Relaxed surfaces of CuLi5Bi2 (P-4m2)

Miller indices refer to the conventional cell with roughly a = 4.7 Å, c = 6.6 Å. A slab's termination, or an adsorbate's site, needn't be the most stable one. Unless it was free, the lattice is the bulk crystal's, which may come from another functional.

A (101) slab (6 Bi, 3 Cu and 15 Li atoms), relaxed in r2SCAN with the first 10 atoms held:
24
Lattice="4.6303 0 0 0 8.1442 0 0 0 25.6478" pbc="T T F"
Li 0 5.4 10.799
Li 2.315 1.675 11.039
Cu 0 2.879 11.872
Li 2.315 6.951 11.872
Bi 0 0.206 12.839
Bi 2.315 4.236 12.809
Li 2.315 1.563 13.776
Li 0 5.635 13.776
Li 0 2.768 14.609
Li 2.315 7.187 14.848
Li 2.315 4.427 7.463
Li 2.315 1.4 8.031
Cu 0 5.569 8.479
Bi 0 2.888 8.826
Bi 2.315 6.887 8.875
Li 0 0.107 9.747
Li 2.315 4.208 10.007
Cu 0 0.254 15.499
Li 2.315 4.331 15.816
Bi 0 5.801 16.614
Bi 2.315 1.543 16.796
Li 0 3.168 17.518
Li 2.315 6.853 17.527
Li 0 0.244 17.975

A (112) slab (10 Bi, 5 Cu and 25 Li atoms), relaxed in r2SCAN:
40
Lattice="6.5482 0 0 0 9.3685 0 0 0 24.1207" pbc="T T F"
Li 0.342 7.244 7.058
Bi 1.601 4.861 7.231
Bi 1.759 0.132 7.335
Li 3.117 2.532 7.329
Li 0.238 2.456 7.516
Li 4.702 9.299 7.576
Li 5.038 4.986 7.699
Cu 2.942 7.14 7.898
Bi 4.88 2.44 9.65
Cu 0.248 4.432 9.631
Li 3.12 4.802 9.616
Li 0.053 0.105 9.719
Li 1.298 6.835 9.686
Bi 4.976 7.079 9.653
Li 3.206 9.323 9.823
Li 1.794 2.361 9.891
Li 4.941 4.711 11.717
Bi 1.622 4.802 12.002
Bi 1.622 0.204 12.119
Cu 3.349 2.503 12.06
Li 6.531 2.503 12.06
Li 3.249 7.187 12.06
Li 6.487 7.187 12.06
Li 4.941 0.295 12.403
Li 1.794 2.645 14.23
Li 3.206 5.051 14.297
Li 0.053 4.901 14.401
Li 1.298 7.54 14.434
Li 3.12 0.204 14.504
Cu 0.248 0.574 14.49
Bi 4.88 2.566 14.471
Bi 4.976 7.295 14.468
Cu 2.942 7.235 16.223
Li 5.038 0.02 16.422
Li 4.702 5.075 16.544
Li 0.238 2.55 16.605
Li 3.117 2.474 16.792
Bi 1.759 4.874 16.785
Bi 1.601 0.145 16.89
Li 0.342 7.131 17.063

A (101) slab (12 Bi, 6 Cu and 30 Li atoms), relaxed in r2SCAN with the first 20 atoms held:
48
Lattice="8.1442 0 0 0 9.2606 0 0 0 25.8874" pbc="T T F"
Li 5.4 0 11.039
Li 5.4 4.63 11.039
Li 1.675 2.315 11.279
Li 1.675 6.945 11.279
Cu 2.879 0 12.111
Li 6.951 2.315 12.111
Cu 2.879 4.63 12.111
Li 6.951 6.945 12.111
Bi 4.236 2.315 13.049
Bi 4.236 6.945 13.049
Bi 0.206 0 13.078
Bi 0.206 4.63 13.078
Li 5.635 0 14.016
Li 1.563 2.315 14.016
Li 5.635 4.63 14.016
Li 1.563 6.945 14.016
Li 2.768 0 14.848
Li 2.768 4.63 14.848
Li 7.187 2.315 15.088
Li 7.187 6.945 15.088
Li 7.979 0 7.552
Li 4.407 2.339 7.587
Li 4.407 6.922 7.587
Li 1.458 2.458 8.244
Li 1.458 6.803 8.244
Cu 5.479 0 8.614
Cu 5.628 4.63 8.636
Bi 2.802 0 8.733
Bi 6.906 2.275 8.989
Bi 2.965 4.63 9.048
Bi 6.906 6.985 8.989
Li 0.14 4.63 10.077
Li 4.187 2.269 10.197
Li 4.187 6.992 10.197
Li 0.181 0 10.268
Cu 0.304 4.63 15.727
Li 4.349 2.339 16.114
Li 4.349 6.921 16.114
Cu 0.258 0 16.276
Bi 5.671 0 16.743
Bi 1.581 2.379 16.908
Bi 5.876 4.63 16.863
Bi 1.581 6.881 16.908
Li 2.943 0 17.731
Li 3.211 4.63 17.725
Li 7.009 2.104 17.792
Li 7.009 7.156 17.792
Li 0.262 4.63 18.174

A (100) slab (6 Bi, 3 Cu and 15 Li atoms), relaxed in r2SCAN with the first 8 atoms held:
24
Lattice="4.6303 0 0 0 6.6999 0 0 0 26.0357" pbc="T T F"
Cu 0 0 11.86
Bi 2.315 1.649 11.86
Li 0 3.35 11.86
Li 2.315 5.236 11.86
Li 2.315 0 14.175
Li 0 1.464 14.175
Li 2.315 3.35 14.175
Bi 0 5.051 14.175
Bi 2.315 1.531 7.018
Li 0 3.013 7.224
Li 2.315 5.352 7.268
Cu 0 0.33 7.69
Li 2.315 3.297 9.42
Li 2.315 0.058 9.506
Bi 0 4.991 9.487
Li 0 1.617 9.768
Cu 0 6.57 16.402
Li 0 3.464 16.502
Bi 2.315 1.65 16.609
Li 2.315 5.278 16.58
Li 0 1.418 18.417
Li 2.315 3.566 18.844
Bi 0 5.115 18.812
Li 2.315 6.514 19.013

A (201) slab (10 Bi, 5 Cu and 25 Li atoms), relaxed in r2SCAN with the first 14 atoms held:
40
Lattice="4.6303 0 0 0 14.1773 0 0 0 26.3573" pbc="T T F"
Bi 0 10.35 11.546
Li 2.315 3.436 11.606
Cu 0 4.82 12.085
Li 2.315 11.909 12.085
Bi 2.315 6.379 12.623
Li 0 13.293 12.563
Li 2.315 0.898 13.179
Li 0 7.987 13.179
Bi 0 2.505 13.734
Li 2.315 9.769 13.795
Li 2.315 4.064 14.273
Cu 0 11.153 14.273
Li 0 5.448 14.751
Bi 2.315 12.712 14.811
Li 2.315 5.236 7.428
Bi 2.315 7.992 8.061
Cu 0 6.606 8.308
Li 2.315 2.391 8.801
Li 0 9.258 8.796
Bi 0 4.05 9.218
Li 2.315 11.269 9.466
Li 2.315 5.69 9.921
Cu 0 12.751 10.258
Bi 2.315 14.125 10.271
Li 0 7.004 10.679
Li 0 1.549 10.76
Li 2.315 8.731 10.912
Li 0 0.272 15.364
Li 2.315 7.296 15.5
Bi 0 8.939 15.906
Li 2.315 1.96 16.02
Cu 0 3.182 16.308
Li 2.315 10.242 16.446
Li 0 12.026 16.646
Bi 2.315 4.821 17.186
Li 0 6.603 17.465
Li 2.315 13.753 17.56
Bi 0 0.959 18.11
Li 2.315 2.26 18.696
Li 0 3.87 18.674
